Relaxed crystal structures

NiZrSnO6 (P6322), relaxed in r2SCAN+U+rVV10:
{"group": "P6_322", "cell": {"a": 4.931, "c": 9.504}, "sites": [["Ni", "2c", "1/3", "2/3", 0.25], ["Zr", "2a", 0, 0, 0], ["Sn", "2d", "1/3", "2/3", 0.75], ["O", "12i", 0.0269, 0.3572, 0.1357]]}

NiZrSnO6 (P321), relaxed in r2SCAN+U+rVV10:
{"group": "P321", "cell": {"a": 8.483, "c": 4.742}, "sites": [["Ni", "1a", 0, 0, 0], ["Ni", "2d", "1/3", "2/3", 0.4975], ["Zr", "3e", 0.3736, 0, 0], ["Sn", "3f", 0.7045, 0, 0.5], ["O", "6g", 0.1183, 0.9086, 0.7838], ["O", "6g", 0.4184, 0.5458, 0.7203], ["O", "6g", 0.2309, 0.7732, 0.2751]]}

NiZrSnO6 (P42nm), relaxed in r2SCAN+U+rVV10:
{"group": "P4_2nm", "cell": {"a": 4.645, "c": 9.259}, "sites": [["Ni", "2a", 0, 0, 0], ["Zr", "2a", 0, 0, 0.334], ["Sn", "2a", 0, 0, 0.6657], ["O", "4c", 0.1837, 0.1837, 0.8454], ["O", "4c", 0.188, 0.188, 0.1542], ["O", "4c", 0.2136, 0.2136, 0.4999]]}

ZrSnGeO6 (P42nm), relaxed in r2SCAN+U+rVV10:
{"group": "P4_2nm", "cell": {"a": 4.678, "c": 9.31}, "sites": [["Ge", "2a", 0, 0, 0], ["Zr", "2a", 0, 0, 0.3345], ["Sn", "2a", 0, 0, 0.6666], ["O", "4c", 0.186, 0.186, 0.8446], ["O", "4c", 0.1896, 0.1896, 0.1541], ["O", "4c", 0.2114, 0.2114, 0.5012]]}

ZrSnGeO6 (P321), relaxed in r2SCAN+U+rVV10:
{"group": "P321", "cell": {"a": 8.58, "c": 4.737}, "sites": [["Ge", "1a", 0, 0, 0], ["Ge", "2d", "1/3", "2/3", 0.4969], ["Zr", "3e", 0.373, 0, 0], ["Sn", "3f", 0.7047, 0, 0.5], ["O", "6g", 0.1188, 0.9082, 0.7807], ["O", "6g", 0.4189, 0.5439, 0.723], ["O", "6g", 0.2306, 0.7749, 0.2745]]}

NiZrSnO6 (P312), relaxed in r2SCAN+U+rVV10:
{"group": "P312", "cell": {"a": 5.002, "c": 4.57}, "sites": [["Zr", "1a", 0, 0, 0], ["Ni", "1d", "1/3", "2/3", 0.5], ["Sn", "1f", "2/3", "1/3", 0.5], ["O", "6l", 0.0258, 0.3582, 0.2666]]}

NiZrSnO6 (P212121), relaxed in r2SCAN+U+rVV10:
{"group": "P2_12_12_1", "cell": {"a": 9.798, "b": 8.533, "c": 4.727}, "sites": [["Ni", "4a", 0.8736, 0.7532, 0.2522], ["Sn", "4a", 0.8543, 0.1062, 0.2514], ["Zr", "4a", 0.8961, 0.4427, 0.7455], ["O", "4a", 0.0304, 0.7566, 0.4765], ["O", "4a", 0.8025, 0.9107, 0.4768], ["O", "4a", 0.7923, 0.5951, 0.4677], ["O", "4a", 0.715, 0.7387, 0.0392], ["O", "4a", 0.9411, 0.9159, 0.028], ["O", "4a", 0.9603, 0.6078, 0.0287]]}

NiZrSnO6 (P-1), relaxed in r2SCAN+U+rVV10:
{"group": "P-1", "cell": {"a": 5.688, "b": 4.821, "c": 30.873, "alpha": 88.67, "beta": 89.26, "gamma": 90}, "sites": [["Sn", "2i", 0.8405, -0.0089, 0.0429], ["Sn", "2i", 0.3403, 0.496, 0.0429], ["O", "2i", 0.0519, 0.289, 0.0693], ["O", "2i", 0.5519, 0.1901, 0.0692], ["O", "2i", 0.6307, 0.6942, 0.0162], ["O", "2i", 0.1307, 0.8009, 0.0162], ["Sn", "2i", 0.518, -0.014, 0.1281], ["Sn", "2i", 0.0178, 0.4757, 0.1282], ["O", "2i", 0.7392, 0.2636, 0.1567], ["O", "2i", 0.2399, 0.1896, 0.1568], ["O", "2i", 0.3054, 0.6874, 0.1017], ["O", "2i", 0.8056, 0.7821, 0.1017], ["Zr", "2i", 0.1818, -0.0476, 0.2156], ["Zr", "2i", 0.6798, 0.4811, 0.2157], ["O", "2i", 0.9789, 0.6795, 0.1857], ["O", "2i", 0.4795, 0.7645, 0.1855], ["O", "2i", 0.9671, 0.2347, 0.2434], ["O", "2i", 0.4674, 0.1905, 0.2442], ["Zr", "2i", 0.5238, -0.012, 0.3008], ["Zr", "2i", 0.0247, 0.4202, 0.2997], ["O", "2i", 0.7474, 0.6844, 0.2728], ["O", "2i", 0.2489, 0.73, 0.2725], ["O", "2i", 0.7656, 0.2055, 0.3283], ["O", "2i", 0.2604, 0.1889, 0.3285], ["O", "2i", 0.0067, 0.0094, 0.4001], ["O", "2i", 0.5078, 0.0083, 0.3994], ["O", "2i", 0.2553, 0.518, 0.3996], ["O", "2i", 0.7587, 0.5181, 0.3998], ["Ni", "2i", 0.0049, 0.6752, 0.4307], ["Ni", "2i", 0.5049, 0.6745, 0.4303], ["Ni", "2i", 0.2547, 0.1734, 0.4293], ["Ni", "2i", 0.7553, 0.1734, 0.4295], ["O", "2i", 0.0033, 0.3318, 0.4598], ["O", "2i", 0.5026, 0.3329, 0.4595], ["O", "2i", 0.2537, 0.8375, 0.4601], ["O", "2i", 0.7519, 0.8371, 0.4602]]}

NiZrSnO6 (P21212), relaxed in r2SCAN+U+rVV10:
{"group": "P2_12_12", "cell": {"a": 4.704, "b": 4.971, "c": 8.49}, "sites": [["Ni", "2a", 0, 0, 0.7537], ["Zr", "2a", 0, 0, 0.108], ["Sn", "2b", 0, 0.5, 0.5588], ["O", "4c", 0.2246, 0.306, 0.7391], ["O", "4c", 0.2145, 0.8413, 0.9113], ["O", "4c", 0.2268, 0.8365, 0.5991]]}

NiZrSnO6 (Pca21), relaxed in r2SCAN+U+rVV10:
{"group": "Pca2_1", "cell": {"a": 5.41, "b": 13.978, "c": 5.063}, "sites": [["Zr", "4a", 0.4642, 0.0927, 0.23], ["Ni", "4a", 0.8938, 0.2516, 0.3087], ["Sn", "4a", 0.425, 0.411, 0.3321], ["O", "4a", 0.1436, 0.1708, 0.4138], ["O", "4a", 0.6784, 0.1745, 0.5138], ["O", "4a", 0.1239, 0.3328, 0.1617], ["O", "4a", 0.6472, 0.3214, 0.1281], ["O", "4a", 0.1704, 0.01, 0.0404], ["O", "4a", 0.6503, 0.5084, 0.5078]]}

ZrSnGeO6 (Pca21), relaxed in r2SCAN+U+rVV10:
{"group": "Pca2_1", "cell": {"a": 5.459, "b": 14.183, "c": 5.058}, "sites": [["Zr", "4a", 0.4611, 0.0912, 0.23], ["Ge", "4a", 0.9091, 0.2521, 0.2933], ["Sn", "4a", 0.4274, 0.4133, 0.3117], ["O", "4a", 0.1447, 0.1704, 0.4069], ["O", "4a", 0.6741, 0.1757, 0.4944], ["O", "4a", 0.1247, 0.3371, 0.1496], ["O", "4a", 0.6449, 0.3207, 0.1214], ["O", "4a", 0.1623, 0.0109, 0.0453], ["O", "4a", 0.6539, 0.5068, 0.4889]]}

NiZrSnO6 (Pna21), relaxed in r2SCAN+U+rVV10:
{"group": "Pna2_1", "cell": {"a": 10.719, "b": 4.987, "c": 7.124}, "sites": [["Zr", "4a", 0.4505, 0.0479, 0.25], ["Ni", "4a", 0.3711, 0.5622, 0.504], ["Sn", "4a", 0.3475, 0.5607, 0.9938], ["O", "4a", 0.3056, 0.8735, 0.4176], ["O", "4a", 0.2886, 0.9308, 0.0658], ["O", "4a", 0.4759, 0.2495, 0.5477], ["O", "4a", 0.4773, 0.2549, 0.9536], ["O", "4a", 0.3551, 0.4085, 0.2633], ["O", "4a", 0.6107, 0.2862, 0.2366]]}

NiZrSnO6 (P21/c), relaxed in r2SCAN+U+rVV10:
{"group": "P2_1/c", "cell": {"a": 27.573, "b": 5.729, "c": 5.218, "beta": 93.57}, "sites": [["Ni", "4e", 0.0099, 0.1142, 0.2441], ["Ni", "4e", 0.4346, 0.6051, 0.3818], ["Zr", "4e", 0.1811, 0.0674, 0.314], ["Zr", "4e", 0.2714, 0.567, 0.3427], ["Sn", "4e", 0.0927, 0.5819, 0.2685], ["Sn", "4e", 0.3593, 0.0858, 0.3511], ["O", "4e", 0.0399, 0.1157, 0.9045], ["O", "4e", 0.0448, 0.6431, 0.9451], ["O", "4e", 0.1299, 0.6458, 0.6128], ["O", "4e", 0.138, 0.146, 0.6184], ["O", "4e", 0.219, 0.1457, -0.0052], ["O", "4e", 0.2279, 0.6496, 0.0098], ["O", "4e", 0.3088, 0.6424, 0.6879], ["O", "4e", 0.316, 0.1518, 0.6555], ["O", "4e", 0.3959, 0.133, 0.0295], ["O", "4e", 0.4028, 0.6447, 0.0438], ["O", "4e", 0.4771, 0.631, 0.7297], ["O", "4e", 0.4767, 0.1547, 0.7602]]}
